Relaxed structures: Fr6H2BrCl3

Biaxial strain was applied to Fr6H2BrCl3 in the (100) plane. Positive strain is tensile. Indices refer to the conventional cell of the ordered crystal (Cm). On the hexagonal axes of the simpler crystal in which Br and Cl aren't told apart, (100) is of the type {0001}. The atoms and the rest of the lattice relaxed, so that the only stress is the imposed one.

Fr6H2BrCl3 (Cm), relaxed in r2SCAN+SOC:
{"group": "Cm", "cell": {"a": 25.907, "b": 4.936, "c": 8.553, "beta": 109.27}, "sites": [["Br", "2a", 0.4116, 0, 0.0785], ["Cl", "2a", 0.0878, 0, 0.4226], ["Cl", "2a", 0.0916, 0.5, 0.9235], ["Cl", "2a", 0.4116, 0.5, 0.5782], ["Fr", "2a", 0.0013, 0.5, 0.5089], ["Fr", "2a", 0.0041, 0, 0.9967], ["Fr", "2a", 0.1754, 0.5, 0.3455], ["Fr", "2a", 0.1779, 0, 0.841], ["Fr", "2a", 0.3192, 0.5, 0.1607], ["Fr", "2a", 0.3222, 0, 0.6475], ["H", "2a", 0.2477, 0, 0.2492], ["H", "2a", 0.2496, 0.5, 0.7478]]}

Fr6H2BrCl3 (Cm), relaxed in HISS:
{"group": "Cm", "cell": {"a": 25.802, "b": 4.927, "c": 8.539, "beta": 109.31}, "sites": [["Br", "2a", 0.4119, 0, 0.0786], ["Cl", "2a", 0.0878, 0, 0.4225], ["Cl", "2a", 0.091, 0.5, 0.9229], ["Cl", "2a", 0.4119, 0.5, 0.5785], ["Fr", "2a", 0.0013, 0.5, 0.5083], ["Fr", "2a", 0.0039, 0, 0.9971], ["Fr", "2a", 0.175, 0.5, 0.3447], ["Fr", "2a", 0.1773, 0, 0.8407], ["Fr", "2a", 0.3199, 0.5, 0.1609], ["Fr", "2a", 0.3227, 0, 0.6486], ["H", "2a", 0.2482, 0, 0.2499], ["H", "2a", 0.2492, 0.5, 0.7471]]}

Fr6H2BrCl3 (Cm), -3% biaxial strain in the (100) plane, relaxed in r2SCAN:
{"group": "Cm", "cell": {"a": 26.607, "b": 4.794, "c": 8.308, "beta": 108.19}, "sites": [["Br", "2a", 0.4116, 0, 0.0785], ["Cl", "2a", 0.0877, 0, 0.4226], ["Cl", "2a", 0.0918, 0.5, 0.9235], ["Cl", "2a", 0.4114, 0.5, 0.578], ["Fr", "2a", 0.0011, 0.5, 0.5095], ["Fr", "2a", 0.004, 0, 0.996], ["Fr", "2a", 0.1757, 0.5, 0.3461], ["Fr", "2a", 0.1781, 0, 0.8408], ["Fr", "2a", 0.3191, 0.5, 0.1605], ["Fr", "2a", 0.3221, 0, 0.6472], ["H", "2a", 0.2473, 0, 0.2484], ["H", "2a", 0.2502, 0.5, 0.7488]]}

Fr6H2BrCl3 (Cm), -3% biaxial strain in the (100) plane, relaxed in PBEsol:
{"group": "Cm", "cell": {"a": 26.062, "b": 4.709, "c": 8.162, "beta": 108.25}, "sites": [["Br", "2a", 0.4112, 0, 0.7444], ["Cl", "2a", 0.0881, 0, 0.7532], ["Cl", "2a", 0.0919, 0.5, 0.2602], ["Cl", "2a", 0.4112, 0.5, 0.2447], ["Fr", "2a", 0.0011, 0.5, 0.4932], ["Fr", "2a", 0.0039, 0, 0.0116], ["Fr", "2a", 0.1763, 0.5, 0.006], ["Fr", "2a", 0.1786, 0, 0.5158], ["Fr", "2a", 0.3186, 0.5, 0.4771], ["Fr", "2a", 0.3215, 0, 0.9963], ["H", "2a", 0.2474, 0, 0.2463], ["H", "2a", 0.2501, 0.5, 0.7515]]}

Fr6H2BrCl3 (Cm), -3% biaxial strain in the (100) plane, relaxed in HSE06:
{"group": "Cm", "cell": {"a": 26.599, "b": 4.82, "c": 8.353, "beta": 108.28}, "sites": [["Br", "2a", 0.412, 0, 0.0788], ["Cl", "2a", 0.0875, 0, 0.4223], ["Cl", "2a", 0.0911, 0.5, 0.923], ["Cl", "2a", 0.4118, 0.5, 0.5784], ["Fr", "2a", 0.001, 0.5, 0.5089], ["Fr", "2a", 0.0039, 0, 0.9965], ["Fr", "2a", 0.175, 0.5, 0.345], ["Fr", "2a", 0.1773, 0, 0.8404], ["Fr", "2a", 0.32, 0.5, 0.1607], ["Fr", "2a", 0.3229, 0, 0.6487], ["H", "2a", 0.2477, 0, 0.249], ["H", "2a", 0.2498, 0.5, 0.7483]]}

Fr6H2BrCl3 (Cm), -3% biaxial strain in the (100) plane, relaxed in HISS:
{"group": "Cm", "cell": {"a": 26.391, "b": 4.781, "c": 8.285, "beta": 108.28}, "sites": [["Br", "2a", 0.4118, 0, 0.0786], ["Cl", "2a", 0.0877, 0, 0.4226], ["Cl", "2a", 0.0914, 0.5, 0.9232], ["Cl", "2a", 0.4116, 0.5, 0.5782], ["Fr", "2a", 0.0011, 0.5, 0.509], ["Fr", "2a", 0.0039, 0, 0.9964], ["Fr", "2a", 0.1754, 0.5, 0.3455], ["Fr", "2a", 0.1777, 0, 0.8408], ["Fr", "2a", 0.3195, 0.5, 0.1604], ["Fr", "2a", 0.3224, 0, 0.6481], ["H", "2a", 0.2477, 0, 0.2489], ["H", "2a", 0.2498, 0.5, 0.7484]]}

Fr6H2BrCl3 (Cm), -1.5% biaxial strain in the (100) plane, relaxed in r2SCAN:
{"group": "Cm", "cell": {"a": 26.286, "b": 4.868, "c": 8.436, "beta": 108.72}, "sites": [["Br", "2a", 0.0883, 0.5, 0.9215], ["Cl", "2a", 0.0885, 0, 0.4219], ["Cl", "2a", 0.4083, 0, 0.0765], ["Cl", "2a", 0.4123, 0.5, 0.5774], ["Fr", "2a", 0.1778, 0.5, 0.3526], ["Fr", "2a", 0.1808, 0, 0.8393], ["Fr", "2a", 0.322, 0.5, 0.1592], ["Fr", "2a", 0.3246, 0, 0.6542], ["Fr", "2a", 0.4959, 0.5, 0.0037], ["Fr", "2a", 0.4988, 0, 0.4907], ["H", "2a", 0.2501, 0, 0.2517], ["H", "2a", 0.2526, 0.5, 0.7513]]}

Fr6H2BrCl3 (Cm), -1.5% biaxial strain in the (100) plane, relaxed in PBEsol:
{"group": "Cm", "cell": {"a": 25.78, "b": 4.782, "c": 8.289, "beta": 108.75}, "sites": [["Br", "2a", 0.4114, 0, 0.7446], ["Cl", "2a", 0.088, 0, 0.7531], ["Cl", "2a", 0.0917, 0.5, 0.2599], ["Cl", "2a", 0.4114, 0.5, 0.2449], ["Fr", "2a", 0.0012, 0.5, 0.4935], ["Fr", "2a", 0.004, 0, 0.0114], ["Fr", "2a", 0.1759, 0.5, 0.0057], ["Fr", "2a", 0.1783, 0, 0.5153], ["Fr", "2a", 0.3189, 0.5, 0.4775], ["Fr", "2a", 0.3218, 0, 0.9965], ["H", "2a", 0.2476, 0, 0.2463], ["H", "2a", 0.2498, 0.5, 0.7514]]}

Fr6H2BrCl3 (Cm), -1.5% biaxial strain in the (100) plane, relaxed in HSE06:
{"group": "Cm", "cell": {"a": 26.311, "b": 4.895, "c": 8.482, "beta": 108.79}, "sites": [["Br", "2a", 0.0879, 0.5, 0.9211], ["Cl", "2a", 0.0881, 0, 0.4214], ["Cl", "2a", 0.4089, 0, 0.0771], ["Cl", "2a", 0.4126, 0.5, 0.5777], ["Fr", "2a", 0.177, 0.5, 0.3512], ["Fr", "2a", 0.1799, 0, 0.839], ["Fr", "2a", 0.3229, 0.5, 0.1598], ["Fr", "2a", 0.3254, 0, 0.6553], ["Fr", "2a", 0.496, 0.5, 0.0034], ["Fr", "2a", 0.4989, 0, 0.4911], ["H", "2a", 0.2505, 0, 0.2523], ["H", "2a", 0.2521, 0.5, 0.7506]]}

Fr6H2BrCl3 (Cm), -1.5% biaxial strain in the (100) plane, relaxed in HISS:
{"group": "Cm", "cell": {"a": 26.097, "b": 4.855, "c": 8.413, "beta": 108.79}, "sites": [["Br", "2a", 0.4119, 0, 0.0787], ["Cl", "2a", 0.0876, 0, 0.4225], ["Cl", "2a", 0.0913, 0.5, 0.9231], ["Cl", "2a", 0.4117, 0.5, 0.5784], ["Fr", "2a", 0.0012, 0.5, 0.5089], ["Fr", "2a", 0.004, 0, 0.9966], ["Fr", "2a", 0.1751, 0.5, 0.3452], ["Fr", "2a", 0.1775, 0, 0.8407], ["Fr", "2a", 0.3197, 0.5, 0.1607], ["Fr", "2a", 0.3225, 0, 0.6482], ["H", "2a", 0.2478, 0, 0.2493], ["H", "2a", 0.2496, 0.5, 0.7478]]}

Fr6H2BrCl3 (Cm), +1.5% biaxial strain in the (100) plane, relaxed in r2SCAN:
{"group": "Cm", "cell": {"a": 25.594, "b": 5.016, "c": 8.693, "beta": 109.86}, "sites": [["Br", "2a", 0.4117, 0, 0.0786], ["Cl", "2a", 0.0877, 0, 0.4226], ["Cl", "2a", 0.0915, 0.5, 0.9233], ["Cl", "2a", 0.4118, 0.5, 0.5784], ["Fr", "2a", 0.0014, 0.5, 0.5089], ["Fr", "2a", 0.0042, 0, 0.9969], ["Fr", "2a", 0.1749, 0.5, 0.3451], ["Fr", "2a", 0.1776, 0, 0.8406], ["Fr", "2a", 0.3195, 0.5, 0.1611], ["Fr", "2a", 0.3224, 0, 0.6477], ["H", "2a", 0.2478, 0, 0.2495], ["H", "2a", 0.2494, 0.5, 0.7472]]}

Fr6H2BrCl3 (Cm), +1.5% biaxial strain in the (100) plane, relaxed in PBEsol:
{"group": "Cm", "cell": {"a": 25.178, "b": 4.928, "c": 8.541, "beta": 109.83}, "sites": [["Br", "2a", 0.4117, 0, 0.7449], ["Cl", "2a", 0.0878, 0, 0.753], ["Cl", "2a", 0.0913, 0.5, 0.2593], ["Cl", "2a", 0.4119, 0.5, 0.2453], ["Fr", "2a", 0.0013, 0.5, 0.4943], ["Fr", "2a", 0.004, 0, 0.0108], ["Fr", "2a", 0.175, 0.5, 0.005], ["Fr", "2a", 0.1775, 0, 0.5143], ["Fr", "2a", 0.3197, 0.5, 0.4784], ["Fr", "2a", 0.3225, 0, 0.9969], ["H", "2a", 0.248, 0, 0.2463], ["H", "2a", 0.2493, 0.5, 0.7513]]}

Fr6H2BrCl3 (Cm), +1.5% biaxial strain in the (100) plane, relaxed in HSE06:
{"group": "Cm", "cell": {"a": 25.752, "b": 5.044, "c": 8.74, "beta": 109.84}, "sites": [["Br", "2a", 0.412, 0, 0.0787], ["Cl", "2a", 0.0878, 0, 0.4224], ["Cl", "2a", 0.0905, 0.5, 0.9226], ["Cl", "2a", 0.4122, 0.5, 0.5788], ["Fr", "2a", 0.0013, 0.5, 0.5075], ["Fr", "2a", 0.0037, 0, 0.9976], ["Fr", "2a", 0.1745, 0.5, 0.3441], ["Fr", "2a", 0.1768, 0, 0.8404], ["Fr", "2a", 0.3206, 0.5, 0.1613], ["Fr", "2a", 0.3232, 0, 0.6495], ["H", "2a", 0.2487, 0, 0.2506], ["H", "2a", 0.2488, 0.5, 0.7465]]}

Fr6H2BrCl3 (Cm), +1.5% biaxial strain in the (100) plane, relaxed in HISS:
{"group": "Cm", "cell": {"a": 25.506, "b": 5.002, "c": 8.669, "beta": 109.86}, "sites": [["Br", "2a", 0.4118, 0, 0.0786], ["Cl", "2a", 0.0878, 0, 0.4225], ["Cl", "2a", 0.0909, 0.5, 0.9229], ["Cl", "2a", 0.412, 0.5, 0.5787], ["Fr", "2a", 0.0013, 0.5, 0.508], ["Fr", "2a", 0.0039, 0, 0.9973], ["Fr", "2a", 0.1747, 0.5, 0.3445], ["Fr", "2a", 0.1772, 0, 0.8406], ["Fr", "2a", 0.3201, 0.5, 0.1612], ["Fr", "2a", 0.3228, 0, 0.6488], ["H", "2a", 0.2484, 0, 0.2503], ["H", "2a", 0.2489, 0.5, 0.7467]]}

Fr6H2BrCl3 (Cm), +3% biaxial strain in the (100) plane, relaxed in r2SCAN:
{"group": "Cm", "cell": {"a": 25.212, "b": 5.09, "c": 8.822, "beta": 110.48}, "sites": [["Br", "2a", 0.0882, 0.5, 0.9214], ["Cl", "2a", 0.088, 0, 0.4214], ["Cl", "2a", 0.4084, 0, 0.0767], ["Cl", "2a", 0.4123, 0.5, 0.5774], ["Fr", "2a", 0.1775, 0.5, 0.3524], ["Fr", "2a", 0.1805, 0, 0.8385], ["Fr", "2a", 0.3224, 0.5, 0.1596], ["Fr", "2a", 0.3254, 0, 0.6552], ["Fr", "2a", 0.4956, 0.5, 0.0029], ["Fr", "2a", 0.4984, 0, 0.4911], ["H", "2a", 0.2509, 0, 0.2535], ["H", "2a", 0.2522, 0.5, 0.75]]}

Fr6H2BrCl3 (Cm), +3% biaxial strain in the (100) plane, relaxed in PBEsol:
{"group": "Cm", "cell": {"a": 24.852, "b": 5.001, "c": 8.667, "beta": 110.41}, "sites": [["Br", "2a", 0.4118, 0, 0.0786], ["Cl", "2a", 0.0877, 0, 0.4224], ["Cl", "2a", 0.091, 0.5, 0.923], ["Cl", "2a", 0.4121, 0.5, 0.5787], ["Fr", "2a", 0.0014, 0.5, 0.5082], ["Fr", "2a", 0.004, 0, 0.9973], ["Fr", "2a", 0.1745, 0.5, 0.3444], ["Fr", "2a", 0.1772, 0, 0.8404], ["Fr", "2a", 0.3201, 0.5, 0.1614], ["Fr", "2a", 0.3229, 0, 0.6486], ["H", "2a", 0.2483, 0, 0.2502], ["H", "2a", 0.249, 0.5, 0.7467]]}

Fr6H2BrCl3 (Cm), +3% biaxial strain in the (100) plane, relaxed in r2SCAN+SOC:
{"group": "Cm", "cell": {"a": 25.164, "b": 5.084, "c": 8.808, "beta": 110.48}, "sites": [["Br", "2a", 0.4117, 0, 0.0785], ["Cl", "2a", 0.0877, 0, 0.4227], ["Cl", "2a", 0.0918, 0.5, 0.9235], ["Cl", "2a", 0.4118, 0.5, 0.5785], ["Fr", "2a", 0.0016, 0.5, 0.5091], ["Fr", "2a", 0.0044, 0, 0.9971], ["Fr", "2a", 0.1747, 0.5, 0.3451], ["Fr", "2a", 0.1779, 0, 0.8405], ["Fr", "2a", 0.3193, 0.5, 0.1613], ["Fr", "2a", 0.3223, 0, 0.6473], ["H", "2a", 0.2478, 0, 0.25], ["H", "2a", 0.2491, 0.5, 0.7463]]}

Fr6H2BrCl3 (Cm), +3% biaxial strain in the (100) plane, relaxed in HSE06:
{"group": "Cm", "cell": {"a": 25.45, "b": 5.118, "c": 8.869, "beta": 110.39}, "sites": [["Br", "2a", 0.0879, 0.5, 0.9211], ["Cl", "2a", 0.0876, 0, 0.4209], ["Cl", "2a", 0.4097, 0, 0.0776], ["Cl", "2a", 0.4123, 0.5, 0.5778], ["Fr", "2a", 0.1765, 0.5, 0.3504], ["Fr", "2a", 0.179, 0, 0.8382], ["Fr", "2a", 0.3236, 0.5, 0.16], ["Fr", "2a", 0.3259, 0, 0.6563], ["Fr", "2a", 0.4963, 0.5, 0.0024], ["Fr", "2a", 0.4986, 0, 0.4925], ["H", "2a", 0.2512, 0.5, 0.7491], ["H", "2a", 0.2514, 0, 0.2538]]}

Fr6H2BrCl3 (Cm), +3% biaxial strain in the (100) plane, relaxed in HISS:
{"group": "Cm", "cell": {"a": 25.187, "b": 5.076, "c": 8.797, "beta": 110.43}, "sites": [["Br", "2a", 0.4119, 0, 0.0787], ["Cl", "2a", 0.0877, 0, 0.4224], ["Cl", "2a", 0.0908, 0.5, 0.9228], ["Cl", "2a", 0.4122, 0.5, 0.5789], ["Fr", "2a", 0.0014, 0.5, 0.508], ["Fr", "2a", 0.0039, 0, 0.9975], ["Fr", "2a", 0.1743, 0.5, 0.3441], ["Fr", "2a", 0.1769, 0, 0.8402], ["Fr", "2a", 0.3204, 0.5, 0.1617], ["Fr", "2a", 0.3231, 0, 0.6489], ["H", "2a", 0.2485, 0, 0.2506], ["H", "2a", 0.2487, 0.5, 0.7462]]}

Fr6H2BrCl3 (Cm), +3% biaxial strain in the (100) plane, other dimensions held, relaxed in r2SCAN:
{"group": "Cm", "cell": {"a": 26.035, "b": 5.09, "c": 8.822, "beta": 109.8}, "sites": [["Br", "2a", 0.4125, 0, 0.7457], ["Cl", "2a", 0.0872, 0, 0.7524], ["Cl", "2a", 0.0903, 0.5, 0.2584], ["Cl", "2a", 0.4127, 0.5, 0.2461], ["Fr", "2a", 0.0015, 0.5, 0.4945], ["Fr", "2a", 0.004, 0, 0.0108], ["Fr", "2a", 0.1734, 0.5, 0.0035], ["Fr", "2a", 0.1758, 0, 0.5125], ["Fr", "2a", 0.3213, 0.5, 0.4797], ["Fr", "2a", 0.3241, 0, 0.9987], ["H", "2a", 0.2483, 0, 0.2464], ["H", "2a", 0.2488, 0.5, 0.7513]]}

Fr6H2BrCl3 (Cm), +3% biaxial strain in the (100) plane, other dimensions held, relaxed in PBEsol:
{"group": "Cm", "cell": {"a": 25.567, "b": 5.001, "c": 8.667, "beta": 109.81}, "sites": [["Br", "2a", 0.4124, 0, 0.7456], ["Cl", "2a", 0.0874, 0, 0.7528], ["Cl", "2a", 0.0901, 0.5, 0.2581], ["Cl", "2a", 0.4126, 0.5, 0.246], ["Fr", "2a", 0.0014, 0.5, 0.4949], ["Fr", "2a", 0.0038, 0, 0.0102], ["Fr", "2a", 0.1736, 0.5, 0.0039], ["Fr", "2a", 0.1759, 0, 0.5124], ["Fr", "2a", 0.3214, 0.5, 0.4802], ["Fr", "2a", 0.324, 0, 0.9982], ["H", "2a", 0.2487, 0.5, 0.751], ["H", "2a", 0.2487, 0, 0.2468]]}

Fr6H2BrCl3 (Cm), +3% biaxial strain in the (100) plane, other dimensions held, relaxed in HSE06:
{"group": "Cm", "cell": {"a": 26.106, "b": 5.118, "c": 8.869, "beta": 109.85}, "sites": [["Br", "2a", 0.4128, 0, 0.7461], ["Cl", "2a", 0.0871, 0, 0.7526], ["Cl", "2a", 0.0895, 0.5, 0.2573], ["Cl", "2a", 0.4131, 0.5, 0.2464], ["Fr", "2a", 0.0014, 0.5, 0.4953], ["Fr", "2a", 0.0037, 0, 0.0097], ["Fr", "2a", 0.1729, 0.5, 0.0032], ["Fr", "2a", 0.1751, 0, 0.5116], ["Fr", "2a", 0.3223, 0.5, 0.4812], ["Fr", "2a", 0.3248, 0, 0.9988], ["H", "2a", 0.2482, 0.5, 0.7509], ["H", "2a", 0.2491, 0, 0.247]]}

Fr6H2BrCl3 (Cm), +3% biaxial strain in the (100) plane, other dimensions held, relaxed in HISS:
{"group": "Cm", "cell": {"a": 25.9, "b": 5.076, "c": 8.797, "beta": 109.85}, "sites": [["Br", "2a", 0.4126, 0, 0.0794], ["Cl", "2a", 0.0872, 0, 0.4218], ["Cl", "2a", 0.0898, 0.5, 0.9219], ["Cl", "2a", 0.4129, 0.5, 0.5796], ["Fr", "2a", 0.0014, 0.5, 0.5077], ["Fr", "2a", 0.0038, 0, 0.9976], ["Fr", "2a", 0.1732, 0.5, 0.3428], ["Fr", "2a", 0.1754, 0, 0.8389], ["Fr", "2a", 0.3219, 0.5, 0.1631], ["Fr", "2a", 0.3245, 0, 0.6503], ["H", "2a", 0.2484, 0.5, 0.7458], ["H", "2a", 0.2489, 0, 0.251]]}
